Relaxed crystal structures

Pd3Sb (I4/mmm), relaxed in r2SCAN:
{"group": "I4/mmm", "cell": {"a": 3.99, "c": 16.343}, "sites": [["Pd", "4c", 0, 0.5, 0], ["Pd", "4d", 0, 0.5, 0.25], ["Pd", "4e", 0, 0, 0.3802], ["Sb", "4e", 0, 0, 0.1308]]}

Pd3Sb (Pmmn), relaxed in r2SCAN:
{"group": "Pmmn", "origin": 2, "cell": {"a": 4.648, "b": 5.736, "c": 4.868}, "sites": [["Pd", "2a", 0.25, 0.25, 0.1765], ["Pd", "4e", 0.25, 0.4999, 0.6811], ["Sb", "2b", 0.25, 0.75, 0.1935]]}

Pd3Sb (I4/mcm), relaxed in r2SCAN:
{"group": "I4/mcm", "cell": {"a": 5.589, "c": 8.484}, "sites": [["Pd", "4a", 0, 0, 0.25], ["Sb", "4b", 0, 0.5, 0.25], ["Pd", "8h", 0.1986, 0.6986, 0]]}

Pd3Sb (I4/mmm), relaxed in r2SCAN:
{"group": "I4/mmm", "cell": {"a": 4.07, "c": 7.841}, "sites": [["Pd", "2a", 0, 0, 0], ["Pd", "4d", 0, 0.5, 0.25], ["Sb", "2b", 0, 0, 0.5]]}

Pd3Sb (Cmcm), relaxed in r2SCAN:
{"group": "Cmcm", "cell": {"a": 7.28, "b": 6.153, "c": 5.843}, "sites": [["Pd", "4c", 0, 0.196, 0.25], ["Pd", "8e", 0.2888, 0, 0], ["Sb", "4c", 0, 0.7709, 0.25]]}

Pd3Sb (Cmcm), relaxed in PBEsol:
{"group": "Cmcm", "cell": {"a": 7.192, "b": 6.178, "c": 5.745}, "sites": [["Pd", "4c", 0, 0.1977, 0.25], ["Pd", "8e", 0.2898, 0, 0], ["Sb", "4c", 0, 0.7752, 0.25]]}

Pd3Sb (P63/m), relaxed in r2SCAN:
{"group": "P6_3/m", "cell": {"a": 5.793, "c": 4.521}, "sites": [["Sb", "2c", "1/3", "2/3", 0.25], ["Pd", "6h", 0.7908, 0.6645, 0.25]]}
